Relaxed structures: LuHfSbO6

In LuHfSbO6, every Hf atom was replaced by Ti, Zr or Sn. Each began in the structure of LuHfSbO6, and the atoms and the lattice relaxed within its symmetry.

LuHfSbO6 (P312), relaxed in vdW-DF2 (VASP):
{"group": "P312", "cell": {"a": 5.443, "c": 4.826}, "sites": [["Hf", "1f", "2/3", "1/3", 0.5], ["Lu", "1c", "1/3", "2/3", 0], ["O", "6l", 0.324, 0.0132, 0.2706], ["Sb", "1b", 0, 0, 0.5]]}

LuHfSbO6 (P312), relaxed in r2SCAN+D3(BJ) (our DFT code):
{"group": "P312", "cell": {"a": 5.307, "c": 4.703}, "sites": [["Hf", "1f", "2/3", "1/3", 0.5], ["Lu", "1c", "1/3", "2/3", 0], ["O", "6l", 0.3201, 0.0114, 0.2698], ["Sb", "1b", 0, 0, 0.5]]}

LuTiSbO6 (P312), relaxed in PBEsol (our DFT code):
{"group": "P312", "cell": {"a": 5.148, "c": 4.744}, "sites": [["Lu", "1c", "1/3", "2/3", 0], ["O", "6l", 0.3372, 0.0254, 0.273], ["Sb", "1b", 0, 0, 0.5], ["Ti", "1f", "2/3", "1/3", 0.5]]}

LuTiSbO6 (P312), relaxed in vdW-DF2 (VASP):
{"group": "P312", "cell": {"a": 5.285, "c": 4.849}, "sites": [["Lu", "1c", "1/3", "2/3", 0], ["O", "6l", 0.3377, 0.0257, 0.2742], ["Sb", "1b", 0, 0, 0.5], ["Ti", "1f", "2/3", "1/3", 0.5]]}

LuTiSbO6 (P312), relaxed in r2SCAN+D3(BJ) (our DFT code):
{"group": "P312", "cell": {"a": 5.141, "c": 4.729}, "sites": [["Lu", "1c", "1/3", "2/3", 0], ["O", "6l", 0.3354, 0.0252, 0.2736], ["Sb", "1b", 0, 0, 0.5], ["Ti", "1f", "2/3", "1/3", 0.5]]}

LuZrSbO6 (P312), relaxed in vdW-DF2 (VASP):
{"group": "P312", "cell": {"a": 5.471, "c": 4.82}, "sites": [["Lu", "1c", "1/3", "2/3", 0], ["O", "6l", 0.3212, 0.0105, 0.2701], ["Sb", "1b", 0, 0, 0.5], ["Zr", "1f", "2/3", "1/3", 0.5]]}

LuZrSbO6 (P312), relaxed in r2SCAN+D3(BJ) (our DFT code):
{"group": "P312", "cell": {"a": 5.329, "c": 4.694}, "sites": [["Lu", "1c", "1/3", "2/3", 0], ["O", "6l", 0.3178, 0.0092, 0.2694], ["Sb", "1b", 0, 0, 0.5], ["Zr", "1f", "2/3", "1/3", 0.5]]}

LuSnSbO6 (P312), relaxed in PBEsol (our DFT code):
{"group": "P312", "cell": {"a": 5.279, "c": 4.742}, "sites": [["Lu", "1c", "1/3", "2/3", 0], ["O", "6l", 0.3232, 0.013, 0.2684], ["Sb", "1b", 0, 0, 0.5], ["Sn", "1f", "2/3", "1/3", 0.5]]}

LuSnSbO6 (P312), relaxed in vdW-DF2 (VASP):
{"group": "P312", "cell": {"a": 5.431, "c": 4.838}, "sites": [["Lu", "1c", "1/3", "2/3", 0], ["O", "6l", 0.3229, 0.0125, 0.269], ["Sb", "1b", 0, 0, 0.5], ["Sn", "1f", "2/3", "1/3", 0.5]]}

LuSnSbO6 (P312), relaxed in r2SCAN+D3(BJ) (our DFT code):
{"group": "P312", "cell": {"a": 5.264, "c": 4.725}, "sites": [["Lu", "1c", "1/3", "2/3", 0], ["O", "6l", 0.3229, 0.0137, 0.2697], ["Sb", "1b", 0, 0, 0.5], ["Sn", "1f", "2/3", "1/3", 0.5]]}

LuTiSbO6 (P312), held on the lattice of LuHfSbO6, relaxed in r2SCAN (our DFT code):
{"group": "P312", "cell": {"a": 5.315, "c": 4.727}, "sites": [["Lu", "1c", "1/3", "2/3", 0], ["O", "6l", 0.3345, 0.0257, 0.2777], ["Sb", "1b", 0, 0, 0.5], ["Ti", "1f", "2/3", "1/3", 0.5]]}

LuTiSbO6 (P312), held on the lattice of LuHfSbO6, relaxed in PBEsol (our DFT code):
{"group": "P312", "cell": {"a": 5.312, "c": 4.718}, "sites": [["Lu", "1c", "1/3", "2/3", 0], ["O", "6l", 0.3365, 0.0259, 0.2763], ["Sb", "1b", 0, 0, 0.5], ["Ti", "1f", "2/3", "1/3", 0.5]]}

LuTiSbO6 (P312), held on the lattice of LuHfSbO6, relaxed in vdW-DF2 (VASP):
{"group": "P312", "cell": {"a": 5.443, "c": 4.826}, "sites": [["Lu", "1c", "1/3", "2/3", 0], ["O", "6l", 0.3374, 0.0261, 0.2768], ["Sb", "1b", 0, 0, 0.5], ["Ti", "1f", "2/3", "1/3", 0.5]]}

LuTiSbO6 (P312), held on the lattice of LuHfSbO6, relaxed in r2SCAN+D3(BJ) (our DFT code):
{"group": "P312", "cell": {"a": 5.307, "c": 4.703}, "sites": [["Lu", "1c", "1/3", "2/3", 0], ["O", "6l", 0.3346, 0.0257, 0.2768], ["Sb", "1b", 0, 0, 0.5], ["Ti", "1f", "2/3", "1/3", 0.5]]}
